Relaxed surfaces of W3S5Se (Cmc21)

Miller indices refer to the conventional cell with roughly a = 9.6 Å, b = 5.5 Å, c = 12.6 Å. A slab's termination, or an adsorbate's site, needn't be the most stable one. Unless it was free, the lattice is the bulk crystal's, which may come from another functional.

A (001) slab (10 S, 2 Se and 6 W atoms), relaxed in r2SCAN+rVV10 with the first 6 atoms held:
18
Lattice="5.525 0 0 2.7623 4.785 0 0 0 24.3398" pbc="T T F"
S 0.926 1.591 10.649
S 3.684 3.189 10.616
S 6.446 4.779 10.649
Se 4.601 1.6 13.691
S 1.839 0.002 13.851
S 7.366 3.194 13.851
Se 3.686 3.185 7.364
S 0.922 1.591 7.531
S 6.448 4.782 7.531
W 1.852 0.011 9.083
W 4.615 1.577 9.086
W 7.352 3.186 9.083
W 0.937 1.599 15.407
W 3.672 3.209 15.408
W 6.435 4.773 15.407
S 4.602 1.598 16.938
S 1.84 0.004 16.972
S 7.364 3.194 16.972
